Relaxed structures: AlAs0.5Sb0.5/In0.8125Al0.1875As on InAs0.125P0.875(001)

Each layer is strained to the substrate's lattice, and an alloy is one quasirandom cell.

Bulk AlAs0.5Sb0.5, strained in its (001) plane (AlAs0.5Sb0.5), relaxed in r2SCAN+rVV10:
{"group": "C2", "cell": {"a": 11.82, "b": 11.82, "c": 11.816, "beta": 90.0}, "sites": [["Al", "2a", 0, 0.2484, 0], ["Al", "2a", 0, 0.7645, 0], ["Al", "2b", 0, 0.2365, 0.5], ["Al", "2b", 0, 0.7497, 0.5], ["Al", "4c", 0.0055, 0.0068, 0.7599], ["Al", "4c", 0.0078, 0.4919, 0.7603], ["Al", "4c", 0.236, 0.2499, 0.7508], ["Al", "4c", 0.2419, 0.0073, 0.5103], ["Al", "4c", 0.2433, 0.994, 0.0082], ["Al", "4c", 0.2493, 0.2505, 0.2307], ["As", "4c", 0.1194, 0.1253, 0.6307], ["As", "4c", 0.1212, 0.1248, 0.1198], ["As", "4c", 0.1251, 0.8799, 0.8797], ["As", "4c", 0.1257, 0.37, 0.8813], ["Sb", "4c", 0.1251, 0.3712, 0.3706], ["Sb", "4c", 0.1256, 0.8789, 0.3701], ["Sb", "4c", 0.1282, 0.6252, 0.1206], ["Sb", "4c", 0.1301, 0.6247, 0.63]]}

Bulk In0.8125Al0.1875As, strained in its (001) plane (In0.8125Al0.1875As), relaxed in r2SCAN+rVV10:
{"group": "C2", "cell": {"a": 11.82, "b": 11.82, "c": 12.207, "beta": 90.0}, "sites": [["Al", "2a", 0, 0.7456, 0], ["Al", "4c", 0.0001, 0.5022, 0.7524], ["As", "4c", 0.1127, 0.6248, 0.8752], ["As", "4c", 0.1188, 0.6189, 0.3673], ["As", "4c", 0.1191, 0.3812, 0.1324], ["As", "4c", 0.1195, 0.3821, 0.6346], ["As", "4c", 0.1199, 0.868, 0.1152], ["As", "4c", 0.1252, 0.1255, 0.8772], ["As", "4c", 0.1255, 0.8744, 0.623], ["As", "4c", 0.126, 0.1251, 0.3749], ["In", "2a", 0, 0.2549, 0], ["In", "2b", 0, 0.2549, 0.5], ["In", "2b", 0, 0.7454, 0.5], ["In", "4c", 0.0007, 0.9974, 0.2475], ["In", "4c", 0.2455, 0.5002, 0.5002], ["In", "4c", 0.2457, 0.4999, 0.9997], ["In", "4c", 0.2477, 0.7495, 0.7525], ["In", "4c", 0.248, 0.7504, 0.2479]]}

A superlattice of the two layers (29 Al, 38 As, 19 In and 10 Sb atoms), relaxed in r2SCAN:
96
Lattice="8.358 0 0 0 8.358 0 0 0 36.0303" pbc="T T T"
Al 8.33 0.005 0.793
Al 4.296 4.203 0.801
Al 8.249 4.174 0.758
Al 4.205 8.34 0.86
As 2.064 0 2.186
As 6.292 0.01 2.227
Sb 2.076 4.191 2.249
As 6.292 4.165 2.256
Al 6.282 2.074 3.64
Al 6.352 6.278 3.585
Al 2.082 1.969 3.71
Al 1.986 6.403 3.688
As 4.209 2.036 5.055
As 8.334 2.052 5.062
Sb 4.203 6.302 5.134
As 8.314 6.314 5.089
Al 8.351 4.174 6.397
Al 8.259 0.016 6.512
Al 4.178 4.033 6.514
Al 4.296 0.129 6.632
As 6.318 0.058 8.049
Sb 2.06 0.043 8.066
Sb 2.045 4.131 8.064
Sb 6.306 4.148 8.065
Al 6.278 6.406 9.484
Al 6.383 1.977 9.607
Al 2.091 6.269 9.609
Al 1.954 2.082 9.733
Sb 4.21 2.056 11.139
As 8.304 2.035 11.166
Sb 4.226 6.317 11.153
Sb 8.319 6.309 11.16
Al 8.234 4.058 12.576
Al 8.349 0.111 12.731
Al 4.32 4.176 12.69
Al 4.179 0.02 12.813
Sb 2.058 4.146 14.081
As 6.319 4.14 14.132
As 6.286 0.045 14.154
As 2.066 0.065 14.161
Al 6.372 6.269 15.452
Al 1.972 6.365 15.525
Al 6.263 2.096 15.589
Al 2.105 2.03 15.686
As 8.329 6.301 16.929
As 8.327 2.062 16.967
As 4.22 2.165 17.037
Sb 4.192 6.189 16.953
In 8.335 4.191 18.506
In 4.226 0.05 18.603
Al 4.202 4.108 18.579
In 8.302 8.346 18.587
As 2.173 4.159 19.967
As 2.09 0.01 20.099
As 6.184 4.261 20.068
As 6.258 8.265 20.243
In 2.11 2.125 21.627
In 6.25 2.132 21.642
In 2.127 6.226 21.599
Al 6.232 6.216 21.618
As 8.264 6.243 23.033
As 4.275 6.157 23.148
As 0.006 2.095 23.165
As 4.175 2.19 23.245
Al 4.194 4.195 24.667
In 8.347 4.204 24.687
In 4.193 8.332 24.665
In 8.342 8.317 24.678
As 2.199 4.193 26.124
As 6.16 4.181 26.148
As 2.102 8.345 26.244
As 6.254 8.352 26.269
In 2.135 2.132 27.779
In 6.23 2.129 27.787
In 2.134 6.226 27.78
In 6.226 6.226 27.788
As 8.355 2.112 29.316
As 0.003 6.242 29.293
As 4.19 2.197 29.449
As 4.177 6.158 29.425
Al 4.196 4.197 30.914
In 8.338 4.192 30.912
In 4.185 8.341 30.888
In 8.348 8.342 30.857
As 2.191 4.184 32.347
As 6.165 4.281 32.431
As 2.08 8.355 32.429
As 6.273 8.249 32.466
In 6.237 2.082 33.907
Al 6.253 6.271 33.931
In 2.12 2.114 33.957
In 2.103 6.245 33.976
As 8.238 6.265 35.429
As 8.335 2.089 35.477
As 4.3 6.286 35.464
As 4.202 2.078 35.561
